Relaxed point defects in TbBr3 (P63/mmc)

Each is one defect in a periodic cell, named by the atoms that it adds and removes. Nearby atoms may have rearranged, and its site needn't be the most stable one. Unless it was free, the lattice is the bulk crystal's, which may come from another functional.

One Br vacancy (Br71Tb24, charge +1), relaxed in r2SCAN+rVV10:
95
Lattice="0 0 -14.9933 0 -16.6682 0 -14.4351 -8.3341 0" pbc="T T T"
Br -11.489 -22.625 -14.056
Br -12.614 -14.962 -14.056
Br -6.629 -14.963 -14.056
Br -2.979 -14.936 -14.056
Br -14.423 -11.784 -14.056
Br -4.825 -11.783 -14.056
Tb -9.625 -11.107 -14.057
Tb -0.027 -11.14 -14.056
Br -1.828 -6.608 -14.056
Br -7.76 -5.827 -14.054
Tb -4.777 -2.807 -14.056
Br -12.57 -18.474 -12.208
Br -6.667 -18.474 -12.207
Br -2.996 -18.356 -12.183
Tb -4.808 -13.894 -12.182
Br -9.624 -13.2 -12.183
Br -0.071 -13.236 -12.158
Br -11.429 -9.993 -12.193
Br -7.817 -9.994 -12.195
Br -1.808 -10.024 -12.183
Tb -0.002 -5.562 -12.182
Br -4.724 -4.902 -12.156
Tb -9.633 -5.704 -11.99
Br -9.627 -20.176 -10.407
Br -12.614 -14.961 -10.312
Br -6.631 -14.959 -10.312
Br -2.984 -14.939 -10.302
Br -14.424 -11.783 -10.313
Br -4.821 -11.781 -10.313
Tb -9.623 -11.11 -10.304
Tb -0.003 -11.105 -10.31
Br -1.825 -6.608 -10.301
Tb -4.8 -2.77 -10.31
Br -11.474 -6.709 -10.227
Br -7.789 -6.714 -10.237
Br -9.624 -13.236 -8.451
Br -14.416 -21.544 -8.431
Br -12.585 -18.405 -8.446
Br -6.654 -18.405 -8.445
Br -2.994 -18.383 -8.432
Tb -14.431 -13.89 -8.434
Tb -4.813 -13.888 -8.434
Br -11.448 -10.076 -8.429
Br -7.796 -10.078 -8.428
Br -1.809 -10.047 -8.433
Tb -9.628 -5.576 -8.384
Br -4.828 -4.878 -8.432
Br -9.627 -20.119 -6.56
Tb -14.423 -19.431 -6.561
Tb -4.817 -19.433 -6.56
Br -12.61 -14.951 -6.559
Br -6.635 -14.95 -6.559
Br -2.982 -14.932 -6.559
Br -14.431 -11.781 -6.559
Br -4.813 -11.78 -6.559
Tb -9.623 -11.156 -6.56
Br -11.457 -6.635 -6.558
Br -7.795 -6.634 -6.559
Br -1.828 -6.6 -6.559
Br -14.413 -21.544 -4.689
Br -12.587 -18.402 -4.674
Br -6.655 -18.409 -4.673
Br -2.995 -18.382 -4.689
Tb -14.431 -13.89 -4.685
Tb -4.813 -13.889 -4.685
Br -9.621 -13.236 -4.668
Br -11.451 -10.079 -4.693
Br -7.799 -10.074 -4.69
Br -1.809 -10.05 -4.688
Tb -9.626 -5.575 -4.735
Br -4.823 -4.878 -4.689
Br -11.467 -6.715 -2.889
Br -7.782 -6.702 -2.881
Br -12.613 -14.96 -2.807
Br -6.63 -14.961 -2.807
Br -2.982 -14.937 -2.817
Br -14.426 -11.783 -2.806
Br -4.823 -11.781 -2.807
Tb -9.625 -11.11 -2.816
Tb -0.003 -11.105 -2.81
Br -1.824 -6.609 -2.818
Tb -4.798 -2.773 -2.809
Br -9.635 -20.174 -2.714
Tb -9.63 -5.7 -1.128
Br -0.067 -13.236 -0.961
Br -4.72 -4.903 -0.962
Br -12.573 -18.471 -0.912
Br -6.668 -18.479 -0.914
Br -2.998 -18.355 -0.936
Tb -4.809 -13.894 -0.937
Br -9.621 -13.2 -0.937
Br -11.433 -9.998 -0.927
Br -7.82 -9.991 -0.927
Br -1.809 -10.027 -0.937
Tb -0.001 -5.562 -0.937
